Relaxed structures from a DFT study of iPrOH adsorbed on Ge(100)-(2×1), with one H on each dimer atom

They can include metastable forms and reference structures, such as a clean host or a free molecule. Learned potentials proposed many of the starting structures, and made any amorphous part.

A slab (C3Ge56H32O), relaxed in r2SCAN+rVV10 with the first 32 atoms held:
92
Lattice="11.3135 0 0 0 11.3135 0 0 0 32" pbc="T T F"
H 3.677 0.849 5.007
H 9.331 0.846 5
H 4.808 1.98 5.007
H 10.467 1.982 5
H 0.846 3.674 5
H 6.505 3.677 5.007
H 1.982 4.811 5
H 7.637 4.808 5.007
H 3.674 6.503 5
H 9.334 6.505 5.007
H 4.811 7.639 5
H 10.465 7.637 5.007
H 0.849 9.334 5.007
H 6.503 9.331 5
H 1.98 10.465 5.007
H 7.639 10.467 5
Ge 2.828 0 5.937
Ge 8.485 0 5.937
Ge 0 2.828 5.937
Ge 5.657 2.828 5.937
Ge 2.828 5.657 5.937
Ge 8.485 5.657 5.937
Ge 0 8.485 5.937
Ge 5.657 8.485 5.937
Ge 1.414 1.414 7.352
Ge 7.071 1.414 7.352
Ge 4.243 4.243 7.352
Ge 9.899 4.243 7.352
Ge 1.414 7.071 7.352
Ge 7.071 7.071 7.352
Ge 4.243 9.899 7.352
Ge 9.899 9.899 7.352
Ge 11.292 0.02 8.758
Ge 8.508 2.806 8.757
Ge 2.806 2.853 8.758
Ge 0.022 5.636 8.758
Ge 5.632 5.68 8.758
Ge 2.849 8.463 8.758
Ge 8.464 8.506 8.758
Ge 5.679 11.291 8.757
Ge 4.242 1.414 10.08
Ge 7.071 4.243 10.08
Ge 9.904 7.074 10.086
Ge 1.411 9.895 10.086
Ge 9.901 1.415 10.251
Ge 1.418 4.25 10.255
Ge 4.236 7.068 10.255
Ge 7.07 9.897 10.252
Ge 2.827 0.001 11.44
Ge 5.662 2.824 11.44
Ge 8.485 5.658 11.44
Ge 0.013 8.473 11.457
Ge 0.003 2.835 11.707
Ge 2.825 5.661 11.73
Ge 5.65 8.484 11.709
Ge 8.489 11.31 11.706
Ge 1.494 1.335 12.995
Ge 6.994 1.49 12.994
Ge 4.329 4.155 12.995
Ge 9.821 4.33 12.995
Ge 7.152 6.993 12.995
Ge 1.338 7.149 13.039
Ge 9.983 9.816 12.994
Ge 4.155 9.979 12.997
Ge 3.368 2.285 14.249
Ge 7.965 3.351 14.249
Ge 6.205 5.116 14.246
Ge 5.132 0.523 14.25
Ge 10.771 6.19 14.268
Ge 9.011 7.958 14.254
Ge 2.293 9.03 14.27
Ge 0.527 10.79 14.253
H 5.505 0.149 15.696
H 3.003 2.651 15.699
H 8.338 2.98 15.696
H 3.536 5.128 15.712
H 5.84 5.479 15.7
O 2.806 5.759 15.694
H 11.089 5.808 15.72
H 8.626 8.338 15.696
H 2.671 8.716 15.723
H 0.146 11.176 15.694
H 1.656 6.792 16.966
C 2.45 6.044 17.054
H 1.086 4.373 17.157
H 4.022 7.509 17.279
C 1.901 4.804 17.739
H 2.686 4.049 17.842
C 3.626 6.641 17.807
H 4.429 5.903 17.903
H 1.53 5.042 18.738
H 3.33 6.947 18.812

A slab (C3Ge56H32O), relaxed in r2SCAN+rVV10 with the first 32 atoms held:
92
Lattice="11.3135 0 0 0 11.3135 0 0 0 32" pbc="T T F"
H 3.677 0.849 5.007
H 9.331 0.846 5
H 4.808 1.98 5.007
H 10.467 1.982 5
H 0.846 3.674 5
H 6.505 3.677 5.007
H 1.982 4.811 5
H 7.637 4.808 5.007
H 3.674 6.503 5
H 9.334 6.505 5.007
H 4.811 7.639 5
H 10.465 7.637 5.007
H 0.849 9.334 5.007
H 6.503 9.331 5
H 1.98 10.465 5.007
H 7.639 10.467 5
Ge 2.828 0 5.937
Ge 8.485 0 5.937
Ge 0 2.828 5.937
Ge 5.657 2.828 5.937
Ge 2.828 5.657 5.937
Ge 8.485 5.657 5.937
Ge 0 8.485 5.937
Ge 5.657 8.485 5.937
Ge 1.414 1.414 7.352
Ge 7.071 1.414 7.352
Ge 4.243 4.243 7.352
Ge 9.899 4.243 7.352
Ge 1.414 7.071 7.352
Ge 7.071 7.071 7.352
Ge 4.243 9.899 7.352
Ge 9.899 9.899 7.352
Ge 11.292 0.023 8.758
Ge 2.805 2.85 8.758
Ge 8.509 2.806 8.758
Ge 0.022 5.633 8.758
Ge 5.636 5.679 8.757
Ge 2.85 8.464 8.758
Ge 8.463 8.507 8.758
Ge 5.678 11.291 8.758
Ge 4.24 1.412 10.083
Ge 7.073 4.243 10.082
Ge 9.899 7.069 10.082
Ge 1.417 9.903 10.084
Ge 9.903 1.416 10.256
Ge 1.409 4.236 10.255
Ge 4.242 7.07 10.251
Ge 7.072 9.901 10.252
Ge 5.658 2.827 11.439
Ge 8.488 5.654 11.447
Ge 0 8.487 11.438
Ge 2.823 0.007 11.451
Ge 8.489 0.001 11.711
Ge 0.001 2.824 11.729
Ge 2.827 5.651 11.705
Ge 5.656 8.487 11.708
Ge 1.495 1.328 13.027
Ge 6.991 1.498 12.997
Ge 4.323 4.156 12.994
Ge 9.811 4.319 13.014
Ge 7.149 6.988 12.995
Ge 1.336 7.154 12.989
Ge 9.99 9.822 12.999
Ge 4.16 9.98 12.997
Ge 10.774 6.206 14.244
Ge 5.134 0.525 14.254
Ge 3.373 2.292 14.264
Ge 7.941 3.363 14.263
Ge 6.179 5.128 14.252
Ge 9.007 7.966 14.252
Ge 2.299 9.011 14.254
Ge 0.535 10.774 14.273
H 0.469 3.556 15.361
H 5.514 0.15 15.698
H 3.027 2.679 15.711
O 0.038 2.775 15.731
H 8.276 2.991 15.714
H 5.797 5.508 15.694
H 11.162 5.849 15.695
H 8.641 8.332 15.701
H 2.682 8.619 15.693
H 0.159 11.111 15.719
H 9.569 1.445 17.031
H 10.14 3.876 16.996
C 10.931 3.114 17.062
H 1.198 4.557 17.393
C 10.355 1.853 17.667
H 11.137 1.098 17.776
C 0.778 3.666 17.869
H 1.568 2.916 17.952
H 9.934 2.062 18.651
H 0.453 3.945 18.873
